Relaxed point defects in CuAlO2 (R-3m)

Each is one defect in a periodic cell, named by the atoms that it adds and removes. Nearby atoms may have rearranged, and its site needn't be the most stable one. Unless it was free, the lattice is the bulk crystal's, which may come from another functional.

One O vacancy (Al22Cu22O43), relaxed in r2SCANh:
87
Lattice="-7.1025 -7.3811 0 -15.6255 -5.7409 -5.6335 -11.364 -22.9635 -5.6335" pbc="T T T"
Cu -26.989 -28.703 -10.9
O -28.422 -31.182 -9.409
O -29.851 -28.706 -9.409
O -24.123 -28.708 -9.415
O -25.56 -26.223 -9.416
O -22.725 -26.246 -9.409
O -24.148 -23.782 -9.403
Al -25.539 -29.541 -8.487
Al -24.146 -27.066 -8.464
Al -26.991 -27.032 -8.489
Al -19.885 -24.608 -8.459
Al -21.334 -22.159 -8.483
Al -22.732 -19.679 -8.46
Al -21.303 -27.069 -8.446
Al -25.57 -24.592 -8.446
Al -22.734 -24.612 -8.44
Al -24.159 -22.142 -8.441
O -19.885 -22.918 -7.551
O -21.268 -20.524 -7.551
O -18.507 -20.526 -7.556
O -22.735 -27.884 -7.486
O -19.883 -27.881 -7.485
O -24.155 -25.433 -7.485
O -21.304 -25.42 -7.483
O -18.469 -25.42 -7.489
O -25.574 -22.96 -7.484
O -22.73 -22.965 -7.484
O -17.043 -22.965 -7.492
O -24.144 -20.5 -7.485
O -22.726 -18.048 -7.487
O -19.889 -18.04 -7.494
O -21.305 -15.575 -7.485
Cu -19.891 -22.935 -5.659
Cu -18.494 -20.519 -5.663
Cu -14.183 -13.139 -5.659
Cu -17.06 -27.905 -5.637
Cu -18.47 -25.42 -5.633
Cu -15.624 -25.428 -5.629
Cu -17.047 -22.962 -5.635
Cu -14.175 -22.968 -5.628
Cu -15.63 -20.5 -5.632
Cu -12.767 -20.522 -5.632
Cu -19.888 -18.045 -5.636
Cu -17.047 -18.049 -5.63
Cu -14.2 -18.034 -5.624
Cu -21.318 -15.553 -5.632
Cu -18.466 -15.579 -5.628
Cu -15.618 -15.577 -5.624
Cu -19.911 -13.123 -5.637
Cu -17.037 -13.121 -5.625
Cu -18.466 -10.662 -5.634
Cu -15.626 -10.667 -5.633
Cu -17.036 -8.177 -5.629
O -12.794 -20.48 -3.78
O -14.207 -18.03 -3.767
O -11.365 -18.035 -3.777
O -15.621 -15.579 -3.765
O -12.79 -15.578 -3.784
O -9.944 -15.58 -3.777
O -17.034 -13.125 -3.767
O -14.205 -13.125 -3.785
O -11.368 -13.124 -3.79
O -8.523 -13.119 -3.778
O -15.624 -10.663 -3.777
O -12.782 -10.663 -3.78
O -9.941 -10.661 -3.776
O -14.19 -8.219 -3.779
O -11.356 -8.204 -3.773
Al -11.37 -16.394 -2.822
Al -12.801 -13.95 -2.794
Al -9.949 -13.939 -2.821
Al -14.203 -11.486 -2.822
Al -11.364 -11.489 -2.823
Al -8.522 -11.477 -2.814
Al -5.688 -11.464 -2.813
Al -12.774 -9.031 -2.811
Al -9.938 -9.023 -2.812
Al -7.103 -8.996 -2.782
Al -11.346 -6.565 -2.812
Al -8.5 -6.57 -2.782
O -9.945 -12.304 -1.858
O -11.363 -9.847 -1.853
O -4.261 -7.379 -1.858
O -5.683 -4.92 -1.858
O -8.525 -9.843 -1.847
O -9.941 -7.384 -1.846
O -7.097 -7.376 -1.798
